Relaxed structures: Fm-3m K2O(110) on P42/mnm MgF2(110)

2 cells of K2O(110) on 3 of MgF2(110), with [001] along [1-10]; the film is strained by +2.4% and +1.4% in the plane and −1.2% along its normal. The learned potential PET-MAD placed the film on the substrate, for up to three pairs of terminations. DFT then relaxed up to 6 Å on each side of the interface, with the rest of the substrate held and the rest of the film rigid, and the same atoms of each slab alone.

The interface (72 F, 36 K, 36 Mg and 18 O atoms), relaxed in r2SCAN+rVV10:
162
Lattice="0 6.4861 0 -9.08 0 0 0 0 51.2" pbc="T T F"
F -6.056 0.006 6.598
F -3.029 0.006 6.598
F -0.003 0.006 6.598
Mg -7.568 0.001 7.749
Mg -4.542 0.001 7.749
Mg -1.515 0.001 7.749
F -7.565 2.018 7.797
F -4.538 2.018 7.797
F -1.512 2.018 7.797
F -7.565 4.469 7.785
F -4.538 4.469 7.785
F -1.511 4.469 7.785
Mg -9.078 3.244 8.004
Mg -6.052 3.244 8.004
Mg -3.025 3.244 8.004
F -6.055 6.482 9.155
F -3.029 6.482 9.155
F -0.002 6.482 9.155
F -6.053 3.248 9.911
F -3.027 3.248 9.911
F 0 3.248 9.911
Mg -6.053 0 11.128
Mg -3.026 0 11.128
Mg 0 0 11.128
F -7.566 1.288 11.161
F -4.54 1.288 11.161
F -1.513 1.288 11.161
Mg -7.567 3.245 11.208
Mg -4.54 3.245 11.208
Mg -1.513 3.245 11.208
F -7.566 5.201 11.166
F -4.539 5.201 11.166
F -1.513 5.201 11.166
F -6.053 3.243 12.459
F -3.027 3.243 12.459
F 0 3.243 12.459
F -6.053 0 13.142
F -3.027 0 13.142
F 0 0 13.142
Mg -7.567 0 14.422
Mg -4.54 0 14.422
Mg -1.513 0 14.422
F -7.567 1.963 14.422
F -4.54 1.963 14.422
F -1.513 1.963 14.422
Mg -6.053 3.243 14.422
Mg -3.027 3.243 14.422
Mg 0 3.243 14.422
F -7.567 4.523 14.422
F -4.54 4.523 14.422
F -1.513 4.523 14.422
F -6.053 0 15.702
F -3.027 0 15.702
F 0 0 15.702
F -6.053 3.243 16.385
F -3.027 3.243 16.385
F 0 3.243 16.385
Mg -6.053 0 17.665
Mg -3.027 0 17.665
Mg 0 0 17.665
F -7.567 1.28 17.665
F -4.54 1.28 17.665
F -1.513 1.28 17.665
Mg -7.567 3.243 17.665
Mg -4.54 3.243 17.665
Mg -1.513 3.243 17.665
F -7.567 5.206 17.665
F -4.54 5.206 17.665
F -1.513 5.206 17.665
F -6.053 3.243 18.945
F -3.027 3.243 18.945
F 0 3.243 18.945
F -6.053 0 19.628
F -3.027 0 19.628
F 0 0 19.628
Mg -4.589 0 20.891
Mg -1.464 0 20.891
F -7.566 1.964 20.94
F -4.544 1.969 20.924
F -1.509 1.969 20.924
Mg -9.075 3.243 20.913
Mg -6.057 3.243 20.913
Mg -3.026 3.243 20.895
F -7.566 4.522 20.939
F -4.544 4.517 20.923
F -1.509 4.516 20.923
Mg -7.566 0 21.066
F -3.026 6.485 22.074
F -0.043 0 22.279
F -6.009 6.485 22.279
F -9.06 3.244 22.905
F -6.071 3.244 22.904
F -3.024 3.244 22.865
Mg -3.024 0.002 23.896
Mg -7.565 3.244 24.183
Mg -4.56 3.245 24.154
Mg -1.49 3.244 24.155
F -4.442 1.267 24.307
F -1.607 1.266 24.312
F -4.442 5.223 24.307
F -1.608 5.223 24.311
F -7.565 1.243 24.531
F -7.564 5.245 24.531
Mg -5.921 0.001 24.858
Mg -0.125 0 24.86
F -3.026 3.245 25.364
F -6.036 3.244 25.484
F -0.013 3.245 25.486
O -5.499 0.001 26.804
O -0.54 6.483 26.806
K -3.025 1.488 26.952
K -3.004 4.999 26.955
K -7.559 1.699 27.054
K -7.556 4.789 27.054
K -5.307 1.647 29.079
K -0.725 1.635 29.077
O -3.014 3.239 29.074
K -5.304 4.834 29.072
K -0.723 4.821 29.073
O -7.554 3.239 29.261
K -7.552 1.601 31.331
K -3.014 1.618 31.288
K -7.551 4.88 31.331
K -3.01 4.865 31.288
O -5.256 6.482 31.255
O -0.767 6.479 31.255
K -5.281 1.614 33.495
K -0.741 1.614 33.495
O -7.551 3.236 33.495
O -3.011 3.236 33.495
K -5.281 4.857 33.495
K -0.741 4.857 33.495
K -7.551 1.614 35.708
K -3.011 1.614 35.708
K -7.551 4.857 35.708
K -3.011 4.857 35.708
O -5.281 6.479 35.708
O -0.741 6.479 35.708
K -5.281 1.614 37.92
K -0.741 1.614 37.92
O -7.551 3.236 37.92
O -3.011 3.236 37.92
K -5.281 4.857 37.92
K -0.741 4.857 37.92
K -7.551 1.614 40.133
K -3.011 1.614 40.133
K -7.551 4.857 40.133
K -3.011 4.857 40.133
O -5.281 6.479 40.133
O -0.741 6.479 40.133
K -5.283 1.637 42.321
K -0.743 1.637 42.321
K -5.279 4.833 42.317
K -0.739 4.833 42.317
O -7.556 3.236 42.455
O -3.016 3.236 42.455
O -5.285 6.475 44.326
O -0.745 6.475 44.326
K -7.552 1.5 44.614
K -3.012 1.5 44.614
K -7.546 4.981 44.613
K -3.006 4.981 44.613

The strained slab of Fm-3m K2O(110) alone (36 K and 18 O atoms), relaxed in r2SCAN+rVV10:
54
Lattice="0 6.4861 0 -9.08 0 0 0 0 32" pbc="T T F"
K -7.548 1.502 7.137
K -3.008 1.502 7.137
K -7.544 4.976 7.137
K -3.004 4.976 7.137
O -5.277 6.482 7.41
O -0.737 6.482 7.41
O -7.546 3.237 9.253
O -3.006 3.237 9.253
K -5.277 1.646 9.407
K -0.737 1.646 9.407
K -5.275 4.827 9.407
K -0.735 4.827 9.407
K -7.546 1.603 11.568
K -3.006 1.603 11.568
K -7.545 4.867 11.568
K -3.005 4.867 11.568
O -5.276 6.478 11.615
O -0.736 6.478 11.615
K -5.275 1.613 13.778
K -0.735 1.613 13.778
O -7.545 3.234 13.778
O -3.005 3.234 13.778
K -5.275 4.856 13.778
K -0.735 4.856 13.778
K -7.545 1.613 15.99
K -3.005 1.613 15.99
K -7.545 4.856 15.99
K -3.005 4.856 15.99
O -5.275 6.477 15.99
O -0.735 6.477 15.99
K -5.275 1.613 18.203
K -0.735 1.613 18.203
O -7.545 3.234 18.203
O -3.005 3.234 18.203
K -5.275 4.856 18.203
K -0.735 4.856 18.203
K -7.545 1.613 20.415
K -3.005 1.613 20.415
K -7.545 4.856 20.415
K -3.005 4.856 20.415
O -5.275 6.477 20.415
O -0.735 6.477 20.415
K -5.278 1.635 22.604
K -0.738 1.635 22.604
K -5.274 4.831 22.599
K -0.734 4.831 22.599
O -7.55 3.234 22.737
O -3.01 3.234 22.737
O -5.28 6.474 24.609
O -0.74 6.474 24.609
K -7.546 1.498 24.896
K -3.006 1.498 24.896
K -7.541 4.98 24.896
K -3.001 4.98 24.896
